Relaxed surfaces of La3Lu2Al3O12 (Ia-3d)

Miller indices refer to the conventional cell with roughly a = 12.8 Å. A slab's termination, or an adsorbate's site, needn't be the most stable one. Unless it was free, the lattice is the bulk crystal's, which may come from another functional.

A (100) slab (24 Al, 24 La, 16 Lu and 96 O atoms), relaxed in r2SCAN with the first 68 atoms held:
160
Lattice="12.9013 0 0 0 12.9013 0 0 0 28.5413" pbc="T T F"
O 3.681 1.178 11.966
O 9.221 5.272 11.966
O 2.77 7.629 11.966
O 10.131 11.723 11.966
O 7.629 2.533 12.203
O 5.272 3.918 12.203
O 11.723 8.984 12.203
O 1.178 10.368 12.203
La 1.613 0 12.658
Al 4.838 0 12.658
La 8.063 0 12.658
Al 11.289 0 12.658
Lu 3.225 3.225 12.658
Lu 9.676 3.225 12.658
Al 1.613 6.451 12.658
La 4.838 6.451 12.658
Al 8.063 6.451 12.658
La 11.289 6.451 12.658
Lu 3.225 9.676 12.658
Lu 9.676 9.676 12.658
O 1.178 2.533 13.113
O 11.723 3.918 13.113
O 5.272 8.984 13.113
O 7.629 10.368 13.113
O 10.131 1.178 13.35
O 2.77 5.272 13.35
O 9.221 7.629 13.35
O 3.681 11.723 13.35
O 5.995 0.692 13.836
O 6.906 5.758 13.836
O 0.455 7.143 13.836
O 12.446 12.209 13.836
Al 0 3.225 14.271
La 6.451 3.225 14.271
La 0 9.676 14.271
Al 6.451 9.676 14.271
O 3.918 2.77 14.705
O 8.984 3.681 14.705
O 2.533 9.221 14.705
O 10.368 10.131 14.705
O 2.047 0.455 15.191
O 10.854 5.995 15.191
O 4.404 6.906 15.191
O 8.498 12.446 15.191
O 12.209 2.047 15.428
O 0.692 4.404 15.428
O 7.143 8.498 15.428
O 5.758 10.854 15.428
Lu 0 0 15.883
Lu 6.451 0 15.883
Al 3.225 1.613 15.883
La 9.676 1.613 15.883
La 3.225 4.838 15.883
Al 9.676 4.838 15.883
Lu 0 6.451 15.883
Lu 6.451 6.451 15.883
Al 3.225 8.063 15.883
La 9.676 8.063 15.883
La 3.225 11.289 15.883
Al 9.676 11.289 15.883
O 7.143 2.047 16.339
O 5.758 4.404 16.339
O 12.209 8.498 16.339
O 0.692 10.854 16.339
O 4.404 0.455 16.576
O 8.498 5.995 16.576
O 2.047 6.906 16.576
O 10.854 12.446 16.576
O 10.091 2.715 8.042
La 12.891 9.693 8.004
Al 11.771 3.008 8.285
O 3.657 3.691 8.276
O 10.672 9.072 8.338
O 2.156 10.314 8.329
O 10.853 0.205 8.815
O 0.189 2.054 8.805
O 12.012 4.609 8.812
O 2.01 6.135 8.837
O 8.498 6.882 8.843
O 4.372 12.473 8.787
O 5.488 8.281 9.231
O 7.382 11.043 9.247
La 3.478 1.79 9.33
Al 9.822 1.528 9.399
Al 3.13 4.865 9.414
Al 9.741 8.006 9.44
La 9.609 11.193 9.42
Al 3.118 11.394 9.413
La 9.461 4.856 9.494
Lu 6.441 6.407 9.522
La 3.248 8.118 9.454
Lu 6.359 12.895 9.524
Lu 12.825 0.064 9.593
Lu 0.047 6.376 9.553
O 7.228 4.404 9.946
O 0.548 8.47 9.853
O 12.321 10.865 9.872
O 8.455 0.618 9.968
O 5.707 1.988 9.993
O 4.375 5.925 10.144
O 1.968 12.61 10.087
O 10.872 6.815 10.166
O 10.467 2.731 10.606
O 9.057 9.162 10.619
O 3.784 10.204 10.594
O 2.394 3.71 10.656
La 6.442 9.661 10.845
Al 6.448 3.213 10.996
La 0.073 3.249 11.123
Al -0.001 9.671 11.079
O 12.436 0.728 11.505
O 0.454 5.743 11.487
O 6.917 7.089 11.466
O 5.989 12.219 11.491
O 10.345 3.694 17.039
O 2.615 2.788 17.056
O 3.94 9.209 17.101
O 8.929 10.128 17.082
La 6.51 9.748 17.407
Al 6.456 3.22 17.462
Al 12.885 9.666 17.547
La 0.001 3.191 17.637
O 0.628 0.71 17.834
O 12.302 5.792 17.875
O 6.039 7.104 17.948
O 6.878 12.179 17.936
O 9.122 1.23 18.347
O 2.871 11.698 18.435
O 10.005 7.654 18.514
O 1.247 8.935 18.549
O 11.594 10.343 18.524
O 3.703 5.351 18.634
O 5.275 2.648 18.701
O 7.643 3.811 18.674
Lu 3.105 3.244 19.01
Lu 9.815 3.191 18.965
Lu 3.102 9.684 18.986
Al 1.69 0.047 19.108
Al 8.093 0.032 19.105
La 4.889 0.073 19.096
La 8.083 6.33 19.063
Lu 9.704 9.779 19.069
Al 4.974 6.367 19.207
Al 11.193 6.414 19.152
La 1.297 6.489 19.225
La 11.511 12.779 19.214
O 11.586 2.244 19.292
O 1.298 4.149 19.298
O 2.942 1.2 19.696
O 9.992 5.212 19.718
O 5.149 10.464 19.688
O 9.196 11.725 19.743
O 7.463 8.768 19.787
O 4.447 7.895 20.068
O 6.954 0.924 20.205
Al 5.815 8.972 20.201
O 0.541 12.297 20.193
O 6.072 5.473 20.295
O 12.362 6.959 20.283
La 6.511 3.183 20.522
